Relaxed point defects in TaV2C2 (R-3m)

Each is one defect in a periodic cell, named by the atoms that it adds and removes. Nearby atoms may have rearranged, and its site needn't be the most stable one. Unless it was free, the lattice is the bulk crystal's, which may come from another functional.

Ti in place of one V atom (C32Ta16TiV31), relaxed in r2SCAN:
80
Lattice="6.0398 -3.4871 -7.0086 0 6.9742 -7.0086 6.0398 3.4871 7.0086" pbc="T T T"
V 6.04 1.724 -11.647
V 4.513 4.369 -11.647
V 7.567 4.369 -11.647
Ti 6.04 3.487 -9.466
C 6.04 -0.001 -8.377
C 4.51 2.604 -8.356
C 7.569 2.604 -8.356
C 3.019 5.231 -8.377
C 9.06 5.231 -8.377
C 6.04 5.253 -8.356
Ta 4.53 -0.87 -7.012
Ta 6.04 1.741 -7.002
Ta 1.511 4.358 -7.012
Ta 4.528 4.36 -7.002
Ta 7.552 4.36 -7.002
C 6.04 -1.745 -5.648
C 4.529 0.871 -5.637
C 7.551 0.871 -5.637
C 3.018 3.487 -5.637
C 6.04 3.487 -5.636
C 9.061 3.487 -5.637
C 1.508 6.103 -5.648
C 4.529 6.104 -5.637
C 7.55 6.104 -5.637
C 10.571 6.103 -5.648
V 3.017 0.003 -4.613
V 6.04 -0.006 -4.61
V 9.063 0.003 -4.613
V 1.511 2.611 -4.613
V 4.529 2.615 -4.612
V 7.551 2.615 -4.612
V 10.568 2.611 -4.613
V 3.014 5.234 -4.61
V 6.04 5.232 -4.612
V 9.065 5.234 -4.61
V 4.534 7.847 -4.613
V 7.545 7.847 -4.613
V 4.527 -0.864 -2.389
V 7.552 -0.864 -2.389
V 3.02 1.744 -2.395
V 6.04 1.745 -2.395
V 9.059 1.744 -2.395
V 1.516 4.353 -2.389
V 4.531 4.358 -2.395
V 7.549 4.358 -2.395
V 10.564 4.353 -2.389
V 3.028 6.972 -2.389
V 6.04 6.974 -2.395
V 9.052 6.972 -2.389
C 1.511 0.872 -1.371
C 4.531 0.874 -1.367
C 7.549 0.874 -1.367
C 10.569 0.872 -1.371
C 3.023 3.487 -1.367
C 6.04 3.487 -1.369
C 9.057 3.487 -1.367
C 4.531 6.1 -1.367
C 7.548 6.1 -1.367
C 6.04 8.716 -1.371
Ta 3.021 -0.001 -0.003
Ta 6.04 0.011 0.008
Ta 9.058 -0.001 -0.003
Ta 1.51 2.617 -0.003
Ta 4.531 2.616 0.001
Ta 7.548 2.616 0.001
Ta 3.029 5.225 0.008
Ta 6.04 5.229 0.001
Ta 9.05 5.225 0.008
Ta 4.528 7.845 -0.003
C 3.024 1.746 1.363
C 6.04 1.749 1.374
C 9.055 1.746 1.363
C 4.535 4.356 1.374
C 7.545 4.356 1.374
C 6.04 6.969 1.363
V 6.04 3.487 2.392
V 4.528 2.614 4.612
V 7.551 2.614 4.612
V 6.04 5.233 4.612
Ta 6.04 3.487 7.003

Ti in place of one C atom (C31Ta16TiV32, net moment 1.1 μB), relaxed in r2SCAN:
80
Lattice="6.0398 -3.4871 -7.0086 0 6.9742 -7.0086 6.0398 3.4871 7.0086" pbc="T T T"
V 6.028 1.746 -11.63
V 4.526 4.348 -11.63
V 7.548 4.358 -11.64
V 6.046 3.491 -9.388
C 6.042 0.026 -8.377
C 4.534 2.618 -8.372
C 7.561 2.616 -8.383
C 3.044 5.22 -8.377
C 6.046 5.24 -8.383
C 9.048 5.224 -8.391
Ta 7.578 4.375 -7.078
Ta 6.045 1.743 -7.018
Ta 4.532 4.363 -7.018
Ta 10.564 4.359 -7.001
Ta 9.057 6.97 -7.001
C 4.519 0.843 -5.669
C 7.563 0.796 -5.71
C 2.989 3.492 -5.669
C 9.063 3.467 -5.659
C 7.534 6.115 -5.659
C 4.471 6.151 -5.71
C 6.038 -1.746 -5.647
C 1.507 6.103 -5.647
C 10.554 6.093 -5.635
V 2.975 -0.034 -4.628
V 6.036 0.006 -4.649
V 9.111 -0.044 -4.643
V 1.458 2.594 -4.628
V 10.619 2.588 -4.633
Ti 6.267 3.617 -4.578
V 3.023 5.224 -4.649
V 9 5.196 -4.632
V 4.517 7.912 -4.643
V 7.55 7.902 -4.633
V 7.943 2.263 -4.469
V 4.193 2.421 -4.528
V 5.931 5.746 -4.47
V 4.538 -0.868 -2.421
V 7.559 -0.853 -2.428
V 2.99 1.726 -2.414
V 9.116 1.715 -2.377
V 6.059 1.753 -2.404
V 1.518 4.363 -2.421
V 4.548 4.37 -2.404
V 7.588 4.381 -2.36
V 10.582 4.364 -2.407
V 3.041 6.973 -2.428
V 6.043 7.037 -2.377
V 9.07 6.982 -2.407
C 1.489 0.859 -1.396
C 4.523 0.871 -1.398
C 7.565 0.871 -1.378
C 10.59 0.857 -1.365
C 3.016 3.481 -1.398
C 6.05 3.493 -1.378
C 9.082 3.478 -1.374
C 4.537 6.116 -1.378
C 7.553 6.126 -1.374
C 6.037 8.743 -1.366
Ta 3.007 0.004 -0.024
Ta 6.038 0.01 -0.043
Ta 1.507 2.602 -0.024
Ta 4.534 2.617 -0.044
Ta 7.554 2.616 -0.026
Ta 10.572 2.61 -0.002
Ta 3.028 5.224 -0.043
Ta 6.043 5.234 -0.026
Ta 9.058 5.23 -0.028
Ta 7.546 7.851 -0.002
C 3.006 1.736 1.318
C 9.068 1.735 1.344
C 6.038 1.765 1.332
C 4.548 4.347 1.332
C 7.537 4.352 1.342
C 6.037 6.985 1.344
V 6.04 3.487 2.388
V 4.531 2.616 4.592
V 7.554 2.613 4.589
V 6.04 5.236 4.589
Ta 6.036 3.485 6.998
